Relaxed structures from a DFT study of the reaction Si-CH3 + HF → Si-F + CH4 of one molecule with one Si-CH3 bond in hydrogenated amorphous silicon carbonitride (SiCN:H) with 39% H (modelled as Si36N22C28H54)

They can include metastable forms, forms that only their symmetry keeps from distorting, and reference structures, such as a clean host or a free molecule. Many lattices were held, and may come from another functional. Learned potentials proposed many of the starting structures, and made any amorphous part.

A cell of the film after the reaction, with the volatile product taken out (27 C, 1 F, 51 H, 22 N and 36 Si atoms), relaxed in r2SCAN+rVV10:
137
Lattice="11.2505 -0.0813 -0.3651 -0.0861 11.3931 0.3412 -0.3669 0.3356 11.7494" pbc="T T T"
Si 7.093 0.424 -0.166
Si 11.031 8.045 0.032
H 3.608 0.83 0.128
H 6.055 1.418 0.221
H 0.143 5.842 0.247
Si 4.072 6.344 0.244
Si 2.589 8.698 0.26
Si 5.492 9.024 0.277
H 9.331 9.618 0.339
N 9.536 8.66 0.594
Si 8.217 7.54 0.84
N 1.055 9.283 0.77
N 2.687 7.122 0.942
N 0.044 6.495 1.024
N 3.981 9.446 1.071
H 6.112 5.207 1.168
C 6.676 8.373 1.55
C 5.25 5.723 1.608
H 8.903 11.187 1.611
C 7.825 11.328 1.755
H 9.69 6.178 1.933
Si 1.415 6.71 2.047
H 7.82 0.799 2.087
H 4.677 4.968 2.164
N 8.781 6.582 2.181
Si 0.995 9.572 2.461
H 9.393 9.369 2.695
Si 7.17 9.821 2.673
H 0.004 10.64 2.691
Si 5.812 7.118 2.752
Si 4.012 9.338 2.846
H 11.074 4.573 2.897
N 0.618 7.983 3.022
H 2.096 1.138 3.169
N 2.209 5.702 3.171
H 4.262 3.006 3.288
N 2.473 9.951 3.294
H 5.351 11.381 3.3
H 9.762 1.064 3.45
H 9.454 4.216 3.469
N 4.289 7.691 3.496
C 5.504 10.305 3.478
H 1.852 4.832 3.562
C 8.708 9.238 3.553
C 10.514 4.201 3.758
Si 8.661 7.371 3.754
H 10.788 3.155 3.912
N 6.979 7.003 4.061
C 1.949 0.932 4.234
H 5.392 2.069 4.295
C 4.532 2.752 4.322
Si 3.142 6.635 4.336
C 9.432 0.659 4.412
H 8.375 0.923 4.549
H 0.948 1.3 4.484
H 6.159 4.926 4.502
H 5.533 10.169 4.569
Si 0.4 8.011 4.732
Si 9.606 10.199 4.847
Si 1.879 10.525 4.835
H 6.589 6.999 4.999
C 10.101 6.998 5.017
H 9.994 1.168 5.206
Si 3.078 2.007 5.197
C 0.169 9.845 5.231
Si 5.065 4.296 5.251
Si 10.6 5.215 5.323
N 1.99 7.517 5.303
N 2.001 3.317 5.436
N 3.737 5.442 5.47
H 1.075 2.976 5.683
H 8.356 4.571 6.025
Si 2.401 4.668 6.388
C 9.354 4.505 6.483
H 7.989 9.299 6.465
C 9.07 9.515 6.514
C 2.515 10.033 6.52
N 0.835 5.303 6.612
H 5.109 10.749 6.635
H 6.499 2.985 6.689
H 9.569 3.44 6.669
Si 9.975 7.867 6.744
N 3.631 1.399 6.765
C 5.676 3.684 6.922
Si 2.201 8.132 6.897
H 6.861 6.073 6.997
Si 0.709 10.034 7.05
Si 3.808 11.044 7.312
H 0.757 5.998 7.36
H 9.001 0.61 7.462
H 4.345 7.509 7.547
C 0.509 8.268 7.712
Si 4.301 2.724 7.756
H 6.481 8.418 7.861
C 3.109 4.186 8.043
Si 6.439 5.032 7.989
Si 9.389 10.6 7.996
N 9.103 7.064 8.056
C 3.403 7.47 8.116
Si 9.344 5.32 8.151
H 6.48 11.215 8.352
H 2.225 3.84 8.607
C 0.01 10.719 8.646
H 0.421 0.281 8.73
N 6.126 8.626 8.795
H 6.117 1.81 8.949
H 10.631 5.031 8.851
H 8.087 3.472 9.049
C 7.916 4.558 9.041
Si 3.676 5.734 8.981
N 3.89 10.498 8.959
N 5.419 5.848 9.132
C 5.058 1.9 9.222
Si 0.527 9.005 9.43
C 8.507 9.834 9.447
Si 6.694 10.182 9.395
Si 3.579 8.798 9.466
Si 8.941 7.983 9.569
Si 4.401 0.267 9.852
Si 6 7.303 9.924
H 5.02 2.598 10.069
N 10.605 8.175 10.089
N 2.048 8.983 10.278
H 9.026 10.314 10.283
H 2.541 1.732 10.351
H 7.703 1.454 10.691
C 3.059 5.45 10.733
Si 7.851 5.182 10.78
H 1.961 5.448 10.78
C 7.706 7.053 10.796
C 2.938 0.849 10.874
H 3.381 4.417 10.937
C 4.595 7.994 10.901
C 5.803 10.766 10.981
H 2.029 11.535 11.319
F 9.222 4.679 11.48
H 6.79 4.533 11.582

A cell of the film with the gas or its products, at a minimum along the reaction's path (28 C, 1 F, 55 H, 22 N and 36 Si atoms), relaxed in r2SCAN+rVV10:
142
Lattice="11.5693 0.2679 -0.4327 0.2692 11.4984 0.0281 -0.4302 0.0328 11.6362" pbc="T T T"
C 7.87 11.109 0.062
Si 8.824 1.012 0.288
H 8.289 3.429 0.262
C 5.382 6.933 0.285
N 4.974 3.012 0.36
H 0.43 5.407 0.406
H 0.41 3.504 0.53
C 0.199 2.459 0.747
H 11.418 8.494 0.67
H 3.566 9.768 0.654
Si 3.425 3.708 0.901
C 8.027 2.622 0.967
Si 3.679 6.821 1.03
H 4.777 10.846 1.032
Si 1.774 1.541 1.149
H 11.032 2.749 1.115
H 6.15 6.848 1.061
C 0.733 8.875 1.081
C 5.05 0.278 1.194
Si 0.356 10.704 1.151
C 10.177 0.318 1.518
Si 6.287 3.103 1.531
Si 6.974 11.037 1.762
N 1.791 11.45 1.801
H 10.715 1.217 1.852
H 8.588 2.87 1.887
H 6.429 4.533 1.918
C 3.371 5.226 1.915
C 2.917 2.431 2.23
H 4.065 8.94 2.267
H 11.571 6.877 2.358
H 4.289 5.08 2.513
C 3.468 8.039 2.45
Si 4.315 1.264 2.565
Si 1.655 8.456 2.661
N 6.27 9.788 2.799
N 7.793 0.359 2.917
N 5.728 2.218 2.947
H 6.859 8.996 3.061
Si 9.694 11.273 3.185
C 0.915 6.896 3.324
H 9.661 9.786 3.265
Si 2.125 5.486 3.376
Si 2.116 11.335 3.48
H 5.63 6.755 3.619
N 1.456 9.78 3.777
Si 2.094 2.659 3.863
N 1.15 4.111 3.851
C 3.918 11.583 3.896
Si 6.877 1.405 3.954
Si 4.297 7.318 3.996
N 1.04 1.266 4.097
Si 5.333 10.367 4.2
H 7.157 3.536 4.427
H 0.633 7.024 4.379
N 7.721 2.713 4.649
H 10.788 5.734 4.622
N 3.338 5.912 4.606
H 1.195 9.488 4.707
N 10.524 11.747 4.758
Si 11.375 1.592 4.858
N 10.505 3.102 4.854
H 5.445 4.414 4.925
C 5.907 0.352 5.124
C 4.74 8.793 5.131
Si -0.004 4.228 5.185
H 8.477 5.548 5.154
H 9.534 8.652 5.247
Si 4.164 1.054 5.426
C 3.234 2.769 5.399
Si 4.062 4.532 5.459
Si 8.97 3.195 5.711
H 3.86 9.089 5.721
H 5.505 8.457 5.849
H 8.33 9.787 5.877
H 6.507 0.184 6.026
C 8.595 4.983 6.086
C 9.318 9.348 6.064
H 1.512 10.16 6.193
Si 10.646 10.652 6.199
H 0.772 8.537 6.28
N 0.947 4.207 6.63
H 7.65 5.046 6.639
H 9.358 5.475 6.695
C 0.779 9.54 6.73
N 0.733 1.456 6.759
Si 1.911 2.779 6.83
H 1.478 5.063 6.798
N 3.812 0.285 6.918
H 9.261 8.766 6.99
H 4.495 10.851 6.979
N 4.081 4.937 7.137
N 8.629 2.343 7.286
H 7.638 2.619 7.379
H 4.191 5.911 7.404
H 5.501 2.889 7.916
H 7.193 11.073 7.897
C 10.623 11.539 7.879
Si 0.336 0.857 8.318
Si 4.329 3.722 8.342
H 2.875 8.651 8.267
Si 8.828 0.982 8.413
C 2.819 2.619 8.444
H 9.055 3.686 8.365
Si 1.661 9.516 8.374
Si 3.297 0.784 8.466
H 1.015 6.167 8.642
N 7.752 11.408 8.677
C 2.051 11.274 8.858
F 9.099 4.44 8.971
H -0.091 4.801 8.956
H 11.025 6.716 8.984
H 9.276 8.636 9.153
H 5.575 1.121 9.289
C 0.291 5.746 9.349
Si 10.905 10.38 9.408
N 0.193 2.179 9.498
H 4.668 4.385 9.616
N 0.613 8.906 9.645
C 4.671 0.708 9.741
H 6.647 9.342 9.762
C 9.393 9.405 9.932
Si 1.793 2.703 10.019
H 5.17 11.148 9.966
H 8.529 2.655 10.119
Si 7.768 10.283 10.051
C 9.007 1.668 10.178
Si 10.808 1.853 10.421
H 3.58 9.464 10.599
Si 1.914 11.275 10.689
H 9.635 8.86 10.85
Si 1.078 5.545 11.006
N 2.022 4.08 11.078
C 0.055 11.305 11.058
H 6.35 0.217 11.213
C 2.319 1.386 11.224
H 5.111 6.162 11.193
Si 1.371 8.528 11.201
C 2.762 9.735 11.277
Si 4.155 1.401 11.405
N 2.015 6.942 11.409
H 5.095 7.922 11.409

A cell of the film with the gas or its products, at a minimum along the reaction's path (28 C, 1 F, 55 H, 22 N and 36 Si atoms), relaxed in r2SCAN+rVV10:
142
Lattice="11.5693 0.2679 -0.4327 0.2692 11.4984 0.0281 -0.4302 0.0328 11.6362" pbc="T T T"
H 5.517 7.929 -0.146
H 0.283 5.473 0.03
C 7.825 11.108 0.067
Si 8.771 1.018 0.293
H 8.247 3.436 0.286
C 5.364 6.956 0.333
N 4.935 3.02 0.374
H 0.372 3.516 0.515
H 11.387 8.502 0.675
H 3.528 9.799 0.678
C 0.16 2.476 0.764
Si 3.39 3.721 0.916
C 7.982 2.625 0.984
H 4.739 10.852 1.034
H 11.002 2.783 1.142
Si 3.658 6.833 1.068
H 6.13 6.838 1.107
C 0.698 8.888 1.098
C 5.008 0.284 1.199
Si 1.734 1.554 1.164
Si 0.315 10.714 1.167
C 10.132 0.328 1.524
Si 6.246 3.108 1.552
Si 6.931 11.038 1.769
N 1.75 11.462 1.812
H 10.663 1.23 1.86
H 8.544 2.863 1.907
H 6.386 4.537 1.937
C 3.346 5.232 1.935
C 2.881 2.437 2.239
H 11.538 6.878 2.333
H 4.026 8.952 2.298
H 4.255 5.074 2.542
C 3.428 8.051 2.48
Si 4.275 1.264 2.575
Si 1.613 8.461 2.679
N 6.222 9.789 2.805
N 7.75 0.354 2.926
N 5.686 2.216 2.963
H 6.809 8.994 3.062
Si 9.65 11.272 3.193
C 0.87 6.895 3.319
H 9.624 9.783 3.26
Si 2.083 5.488 3.381
Si 2.074 11.34 3.492
H 5.582 6.757 3.647
N 1.104 4.109 3.828
N 1.406 9.788 3.79
Si 2.052 2.661 3.867
C 3.876 11.583 3.902
Si 6.837 1.4 3.966
Si 4.25 7.323 4.023
N 1 1.267 4.111
Si 5.291 10.367 4.211
H 0.566 7.009 4.369
H 7.047 3.487 4.58
H 10.72 5.718 4.585
N 3.285 5.917 4.621
N 7.687 2.693 4.667
H 1.129 9.504 4.717
N 10.443 3.091 4.816
N 10.481 11.736 4.771
Si 11.319 1.594 4.858
H 5.395 4.418 4.911
C 5.862 0.344 5.133
Si -0.074 4.209 5.143
H 9.509 8.636 5.245
C 4.697 8.798 5.152
H 8.446 5.549 5.256
Si 4.123 1.055 5.433
C 3.19 2.771 5.404
Si 4.018 4.533 5.462
H 3.817 9.102 5.738
Si 8.926 3.164 5.75
H 5.461 8.469 5.873
H 8.305 9.758 5.901
H 6.468 0.18 6.032
C 9.296 9.322 6.071
C 8.565 4.947 6.162
H 1.491 10.152 6.209
Si 10.615 10.635 6.21
H 0.762 8.526 6.308
N 0.891 4.197 6.582
H 7.619 4.992 6.718
H 1.428 5.056 6.713
C 0.755 9.535 6.746
N 0.67 1.464 6.769
Si 1.859 2.779 6.82
H 9.337 5.403 6.79
N 3.755 0.294 6.926
H 9.251 8.732 6.992
H 4.431 10.856 6.991
N 4.044 4.945 7.134
N 8.74 2.352 7.318
H 4.153 5.92 7.392
H 8.561 3.16 7.925
H 7.059 11.161 7.948
C 10.58 11.508 7.897
H 5.454 2.902 7.953
Si 0.268 0.859 8.319
Si 4.281 3.738 8.35
H 2.86 8.7 8.302
Si 8.784 0.985 8.404
C 2.759 2.638 8.445
Si 1.625 9.535 8.397
Si 3.246 0.805 8.471
H 0.439 4.961 8.575
H 1.653 6.26 8.604
N 7.72 11.392 8.683
H 10.651 3.715 8.853
C 1.996 11.303 8.875
F 9.952 4.407 8.978
H -0.045 6.599 8.984
C 0.754 5.862 9.096
H 9.251 8.617 9.19
H 5.526 1.152 9.294
Si 10.864 10.373 9.423
N 0.121 2.221 9.514
H 4.587 4.419 9.624
C 4.624 0.729 9.744
N 0.589 8.918 9.674
H 6.607 9.333 9.775
Si 1.761 2.72 10.032
C 9.357 9.4 9.957
H 5.126 11.168 9.961
H 8.498 2.679 10.113
Si 7.729 10.276 10.053
C 8.962 1.684 10.179
Si 10.756 1.843 10.461
H 3.551 9.485 10.627
Si 1.873 11.288 10.704
Si 1.124 5.593 10.879
H 9.591 8.872 10.887
N 1.995 4.096 11.088
C 0.015 11.311 11.07
H 6.303 0.209 11.214
C 2.27 1.402 11.232
H 5.088 6.208 11.214
Si 1.347 8.546 11.232
C 2.73 9.758 11.299
Si 4.114 1.414 11.414
N 1.998 6.965 11.456

A cell of the film with the gas or its products, at a minimum along the reaction's path (28 C, 1 F, 55 H, 22 N and 36 Si atoms), relaxed in r2SCAN+rVV10:
142
Lattice="11.5693 0.2679 -0.4327 0.2692 11.4984 0.0281 -0.4302 0.0328 11.6362" pbc="T T T"
Si 4.58 1.315 -0.063
N 2.427 6.848 -0.052
H 5.498 7.813 -0.087
C 7.877 11.065 0.238
Si 8.82 0.981 0.442
H 8.274 3.397 0.414
N 4.958 2.965 0.519
C 5.363 6.869 0.451
H 0.407 3.442 0.696
H 0.462 5.336 0.692
H 3.563 9.716 0.832
C 0.19 2.398 0.908
H 11.412 8.44 0.858
C 8.016 2.59 1.119
Si 3.411 3.656 1.073
Si 3.666 6.764 1.206
H 6.13 6.814 1.23
H 4.784 10.8 1.211
Si 1.768 1.486 1.32
H 11.022 2.693 1.275
H 8.555 6.515 1.333
C 0.725 8.822 1.261
Si 0.349 10.652 1.324
C 5.053 0.235 1.368
C 10.171 0.281 1.683
Si 6.272 3.066 1.682
Si 6.982 11.005 1.94
H 10.717 1.173 2.022
H 8.581 2.841 2.035
N 1.787 11.395 1.972
H 6.413 4.498 2.059
C 3.356 5.171 2.094
C 2.905 2.383 2.402
C 8.824 6.446 2.39
H 4.065 8.888 2.433
H 9.53 5.625 2.531
H 11.579 6.831 2.529
C 3.467 7.988 2.621
Si 4.314 1.224 2.735
H 4.275 5.022 2.689
H 9.286 7.382 2.715
Si 1.656 8.406 2.84
H 7.927 6.253 2.983
N 6.287 9.752 2.976
N 7.79 0.346 3.09
N 5.721 2.194 3.106
H 6.875 8.956 3.23
H 9.632 9.753 3.424
Si 9.684 11.24 3.354
C 0.914 6.85 3.507
Si 2.116 5.437 3.566
Si 2.126 11.284 3.649
H 5.63 6.707 3.786
Si 2.087 2.615 4.041
N 1.136 4.065 4.049
N 1.465 9.732 3.954
Si 6.87 1.402 4.123
C 3.927 11.54 4.067
Si 4.299 7.272 4.168
N 1.047 1.213 4.266
H 7.386 3.586 4.376
Si 5.35 10.333 4.373
H 0.616 6.978 4.558
N 7.73 2.721 4.793
H 10.746 5.666 4.84
N 3.341 5.868 4.783
H 1.222 9.437 4.887
N 10.535 11.685 4.927
Si 11.392 1.522 5.031
N 10.511 3.023 5.043
H 5.45 4.365 5.114
C 5.915 0.338 5.297
C 4.756 8.752 5.299
Si -0.022 4.172 5.392
H 9.53 8.595 5.394
Si 4.165 1.015 5.6
C 3.229 2.724 5.574
Si 4.067 4.486 5.638
Si 8.988 3.016 5.896
H 3.881 9.048 5.897
H 5.524 8.409 6.01
H 8.337 9.732 6.041
H 6.517 0.178 6.199
C 9.322 9.284 6.219
F 8.8 4.558 6.329
H 1.525 10.094 6.371
Si 10.654 10.582 6.365
H 0.789 8.469 6.452
N 0.939 4.149 6.832
N 0.748 1.388 6.932
C 0.789 9.473 6.902
Si 1.913 2.723 7.009
H 1.477 5.002 6.99
N 3.817 0.234 7.088
H 9.265 8.691 7.138
H 4.513 10.806 7.146
N 8.557 2.099 7.328
N 4.063 4.886 7.318
H 7.622 2.499 7.501
H 4.213 5.855 7.582
H 5.502 2.84 8.099
H 7.194 10.975 8.089
C 10.631 11.461 8.05
H 2.881 8.589 8.446
Si 0.338 0.79 8.488
Si 4.327 3.671 8.519
Si 1.666 9.452 8.549
Si 3.3 0.724 8.638
Si 8.819 0.893 8.559
C 2.823 2.56 8.621
H 0.78 6.042 8.846
H 11.265 4.982 8.863
N 7.759 11.308 8.867
C 2.054 11.212 9.033
H 10.888 6.659 9.325
H 9.272 8.576 9.319
H 5.578 1.059 9.463
C 0.125 5.662 9.636
Si 10.907 10.311 9.577
N 0.194 2.118 9.663
H 4.664 4.337 9.792
N 0.616 8.841 9.818
C 4.672 0.648 9.914
H 6.655 9.254 9.986
C 9.401 9.328 10.113
H 5.17 11.088 10.144
Si 1.79 2.645 10.189
H 8.531 2.631 10.223
Si 7.776 10.203 10.247
C 9.002 1.64 10.313
Si 10.805 1.791 10.578
H 3.573 9.406 10.777
Si 1.91 11.216 10.863
H 9.659 8.767 11.017
Si 1.047 5.481 11.229
C 0.047 11.245 11.227
N 2.004 4.024 11.251
C 2.314 1.328 11.396
H 5.098 6.08 11.381
Si 1.364 8.47 11.379
H 6.62 11.652 11.404
C 2.756 9.676 11.456

A cell of the film after the reaction, with the volatile product taken out (27 C, 1 F, 51 H, 22 N and 36 Si atoms), relaxed in r2SCAN+rVV10:
137
Lattice="11.5693 0.2679 -0.4327 0.2692 11.4984 0.0281 -0.4302 0.0328 11.6362" pbc="T T T"
Si 4.582 1.318 -0.063
N 2.434 6.849 -0.054
H 5.504 7.815 -0.082
C 7.877 11.063 0.239
Si 8.821 0.977 0.442
H 8.274 3.391 0.411
N 4.961 2.968 0.521
C 5.369 6.87 0.455
H 0.407 3.442 0.696
H 0.468 5.338 0.69
H 3.566 9.717 0.831
C 0.191 2.398 0.907
H 11.415 8.441 0.852
C 8.017 2.585 1.118
Si 3.413 3.657 1.074
Si 3.67 6.765 1.208
H 6.14 6.811 1.231
H 4.784 10.802 1.211
Si 1.769 1.487 1.319
H 11.023 2.691 1.275
C 0.729 8.822 1.257
Si 0.351 10.652 1.323
C 5.053 0.237 1.367
C 10.172 0.278 1.683
Si 6.275 3.066 1.684
Si 6.981 11.007 1.941
H 10.716 1.171 2.023
H 8.584 2.837 2.033
N 1.789 11.396 1.971
H 6.427 4.497 2.064
C 3.356 5.172 2.094
C 2.905 2.384 2.401
H 4.06 8.89 2.437
H 11.566 6.831 2.534
C 3.465 7.988 2.623
Si 4.314 1.225 2.735
H 4.274 5.022 2.691
Si 1.653 8.405 2.838
N 6.284 9.755 2.976
N 7.79 0.345 3.091
N 5.721 2.194 3.107
H 6.873 8.963 3.237
H 9.629 9.749 3.421
Si 9.684 11.236 3.354
C 0.905 6.849 3.506
Si 2.112 5.437 3.564
Si 2.125 11.284 3.648
H 5.627 6.707 3.79
Si 2.086 2.615 4.04
N 1.134 4.063 4.046
N 1.464 9.732 3.952
Si 6.87 1.401 4.125
C 3.926 11.542 4.067
Si 4.296 7.272 4.17
N 1.046 1.212 4.265
H 7.38 3.584 4.385
Si 5.347 10.334 4.374
H 0.616 6.978 4.559
N 7.728 2.719 4.798
H 10.736 5.659 4.827
N 3.334 5.869 4.782
H 1.216 9.439 4.885
N 10.536 11.68 4.926
Si 11.392 1.519 5.03
N 10.509 3.018 5.04
H 5.445 4.367 5.114
C 5.914 0.338 5.298
C 4.752 8.754 5.3
Si -0.027 4.169 5.385
H 9.527 8.596 5.398
Si 4.163 1.017 5.6
C 3.227 2.725 5.574
Si 4.061 4.488 5.638
Si 8.988 3.011 5.898
H 3.877 9.05 5.898
H 5.519 8.411 6.013
H 8.337 9.735 6.047
H 6.514 0.179 6.201
C 9.321 9.284 6.224
F 8.804 4.551 6.337
H 1.525 10.095 6.369
Si 10.655 10.58 6.366
H 0.791 8.469 6.451
N 0.933 4.149 6.827
N 0.746 1.387 6.931
C 0.79 9.473 6.901
Si 1.909 2.725 7.007
H 1.472 5.002 6.982
N 3.816 0.236 7.088
H 9.265 8.691 7.142
H 4.512 10.808 7.146
N 8.557 2.093 7.329
N 4.057 4.89 7.317
H 7.622 2.494 7.502
H 4.207 5.859 7.581
H 5.5 2.845 8.096
H 7.194 10.973 8.09
C 10.633 11.46 8.051
H 2.885 8.592 8.445
Si 0.338 0.79 8.488
Si 4.324 3.674 8.517
Si 1.668 9.454 8.548
Si 3.3 0.728 8.637
Si 8.82 0.889 8.561
C 2.82 2.562 8.619
H 0.786 6.046 8.844
H 11.272 4.983 8.861
N 7.759 11.305 8.867
C 2.056 11.213 9.032
H 10.893 6.66 9.324
H 9.274 8.575 9.321
H 5.579 1.064 9.461
C 0.132 5.664 9.634
Si 10.909 10.31 9.578
N 0.194 2.119 9.663
H 4.661 4.339 9.79
N 0.62 8.841 9.818
C 4.673 0.653 9.913
H 6.656 9.252 9.987
C 9.403 9.328 10.114
H 5.171 11.093 10.143
Si 1.79 2.646 10.188
H 8.53 2.627 10.223
Si 7.777 10.201 10.248
C 9.003 1.636 10.314
Si 10.805 1.791 10.578
H 3.578 9.41 10.776
Si 1.913 11.217 10.862
H 9.661 8.767 11.018
Si 1.053 5.483 11.228
C 0.049 11.245 11.227
N 2.006 4.025 11.251
C 2.316 1.33 11.395
H 5.101 6.082 11.383
Si 1.369 8.471 11.378
H 6.621 11.65 11.404
C 2.76 9.678 11.455

A cell of the film after the reaction, with the volatile product taken out (27 C, 1 F, 51 H, 22 N and 36 Si atoms), relaxed in r2SCAN+rVV10:
137
Lattice="11.5693 0.2679 -0.4327 0.2692 11.4984 0.0281 -0.4302 0.0328 11.6362" pbc="T T T"
Si 4.583 1.321 -0.066
N 2.437 6.851 -0.055
H 5.517 7.841 -0.043
C 7.878 11.064 0.237
Si 8.822 0.978 0.441
H 8.273 3.392 0.407
N 4.962 2.97 0.519
C 5.371 6.878 0.457
H 0.407 3.444 0.694
H 0.471 5.34 0.69
H 11.416 8.442 0.847
H 3.567 9.719 0.83
C 0.192 2.4 0.905
C 8.018 2.587 1.116
Si 3.414 3.66 1.072
Si 3.671 6.768 1.207
H 6.142 6.778 1.228
H 4.787 10.804 1.206
Si 1.771 1.489 1.317
H 11.025 2.691 1.273
C 0.731 8.823 1.255
Si 0.353 10.653 1.322
C 5.055 0.24 1.365
C 10.174 0.28 1.681
Si 6.276 3.067 1.683
Si 6.982 11.01 1.939
H 10.717 1.172 2.021
H 8.586 2.84 2.03
N 1.791 11.398 1.968
H 6.429 4.498 2.063
C 3.357 5.175 2.092
C 2.906 2.386 2.399
H 4.058 8.894 2.437
H 11.561 6.835 2.541
C 3.464 7.991 2.623
Si 4.315 1.227 2.733
H 4.274 5.026 2.691
Si 1.652 8.406 2.838
N 6.284 9.758 2.975
N 7.791 0.348 3.09
N 5.722 2.195 3.105
H 6.871 8.963 3.234
H 9.63 9.751 3.419
Si 9.685 11.238 3.352
C 0.904 6.851 3.507
Si 2.111 5.439 3.562
Si 2.125 11.286 3.646
H 5.626 6.709 3.791
N 1.462 9.735 3.949
Si 2.086 2.616 4.037
N 1.133 4.064 4.042
Si 6.87 1.403 4.124
C 3.926 11.543 4.064
Si 4.295 7.275 4.17
N 1.046 1.214 4.263
H 7.372 3.587 4.392
Si 5.347 10.337 4.373
H 0.624 6.98 4.562
N 7.727 2.721 4.798
H 10.735 5.66 4.821
N 3.333 5.871 4.781
H 1.178 9.451 4.875
N 10.539 11.681 4.924
Si 11.392 1.521 5.028
N 10.509 3.019 5.038
H 5.443 4.367 5.107
C 5.913 0.34 5.296
C 4.749 8.757 5.3
Si -0.027 4.17 5.382
H 9.532 8.599 5.39
Si 4.163 1.019 5.597
C 3.227 2.727 5.572
Si 4.061 4.49 5.634
Si 8.988 3.013 5.897
H 3.871 9.056 5.892
H 5.513 8.416 6.016
H 8.341 9.733 6.046
H 6.513 0.182 6.2
C 9.326 9.283 6.219
F 8.806 4.554 6.335
H 1.532 10.085 6.364
Si 10.658 10.58 6.364
H 0.793 8.464 6.457
N 0.932 4.15 6.824
N 0.746 1.39 6.93
C 0.794 9.471 6.899
Si 1.91 2.727 7.005
H 1.467 5.006 6.981
N 3.816 0.237 7.085
H 9.272 8.687 7.136
H 4.51 10.809 7.143
N 8.56 2.095 7.329
N 4.062 4.891 7.314
H 7.626 2.497 7.503
H 4.203 5.861 7.579
C 10.635 11.46 8.049
H 5.499 2.842 8.084
H 7.199 10.97 8.087
H 2.889 8.595 8.444
Si 0.34 0.791 8.486
Si 4.327 3.673 8.511
Si 1.671 9.456 8.547
Si 3.301 0.73 8.635
Si 8.822 0.89 8.559
C 2.821 2.565 8.617
H 0.793 6.037 8.842
H 11.262 4.993 8.865
N 7.761 11.306 8.865
C 2.058 11.215 9.03
H 10.908 6.678 9.32
H 9.274 8.577 9.316
H 5.581 1.068 9.458
C 0.133 5.669 9.633
Si 10.911 10.311 9.576
N 0.196 2.12 9.662
H 4.672 4.333 9.786
N 0.622 8.843 9.816
C 4.675 0.656 9.91
H 6.657 9.252 9.985
C 9.405 9.329 10.111
H 5.174 11.097 10.139
Si 1.791 2.648 10.186
H 8.531 2.627 10.221
Si 7.778 10.202 10.246
C 9.004 1.637 10.312
Si 10.807 1.792 10.576
H 3.58 9.411 10.775
Si 1.915 11.219 10.861
H 9.662 8.765 11.013
N 2.008 4.027 11.249
Si 1.055 5.485 11.226
C 0.051 11.246 11.225
C 2.317 1.332 11.393
H 5.09 6.117 11.352
Si 1.371 8.473 11.376
H 6.623 11.653 11.402
C 2.762 9.68 11.454
